Relaxed point defects in YSb3Te6 (P21/m)

Each is one defect in a periodic cell, named by the atoms that it adds and removes. Nearby atoms may have rearranged, and its site needn't be the most stable one. Unless it was free, the lattice is the bulk crystal's, which may come from another functional.

One Sb vacancy (Sb17Te36Y6), relaxed in r2SCAN:
59
Lattice="0 -12.7732 0 -13.0096 0 -0.0496 17.2076 -12.7732 -12.4296" pbc="T T T"
Y 6.57 -24.495 -11.958
Y 6.558 -20.211 -12.006
Y 6.631 -15.934 -11.975
Te 8.885 -22.317 -11.56
Te 8.975 -18.097 -11.594
Te 8.945 -13.814 -11.532
Te 3.397 -20.225 -11.25
Te 3.483 -15.983 -11.23
Te 3.437 -11.702 -11.199
Sb 11.462 -20.336 -10.754
Sb 11.666 -15.977 -10.463
Te 13.055 -22.773 -10.352
Te 13.375 -18.262 -9.974
Te 13.395 -13.897 -9.815
Te 6.187 -22.351 -9.528
Te 6.314 -18.118 -9.536
Te 6.301 -13.867 -9.5
Sb 3.414 -13.952 -8.925
Sb 3.539 -18.16 -8.838
Sb 3.439 -9.654 -8.789
Te 10.011 -11.712 -7.464
Te 10.005 -20.223 -7.42
Te 9.989 -15.964 -7.413
Sb 6.687 -15.956 -7.004
Sb 6.71 -11.732 -7.014
Sb 6.738 -7.463 -6.953
Te 3.754 -16.013 -6.755
Te 3.775 -11.745 -6.75
Te 3.795 -7.474 -6.726
Te 0.223 -18.071 -5.79
Te 0.187 -13.825 -5.775
Te 0.203 -9.604 -5.793
Sb -2.722 -18.085 -5.492
Sb -2.766 -13.807 -5.536
Sb -2.753 -9.615 -5.543
Te -6.019 -13.843 -5.086
Te -5.992 -9.599 -5.055
Te -5.982 -5.324 -5.058
Sb 0.647 -7.449 -3.772
Sb 0.609 -15.946 -3.719
Sb 0.514 -11.752 -3.686
Te -2.229 -11.724 -2.858
Te -2.056 -7.434 -2.938
Te -2.098 -3.177 -2.875
Te -9.157 -11.691 -2.465
Te -9.066 -7.41 -2.516
Te -9.034 -3.094 -2.487
Sb -7.311 -9.57 -1.782
Sb -7.228 -5.277 -1.817
Sb -7.268 -13.751 -1.73
Te 0.83 -13.826 -1.267
Te 0.887 -9.583 -1.298
Te 0.903 -5.288 -1.305
Te -4.749 -7.404 -0.963
Te -4.725 -3.135 -0.763
Y -2.26 -9.549 -0.544
Y -2.311 -5.319 -0.498
Te -4.706 -11.433 -0.252
Y -2.362 -1.048 -0.33
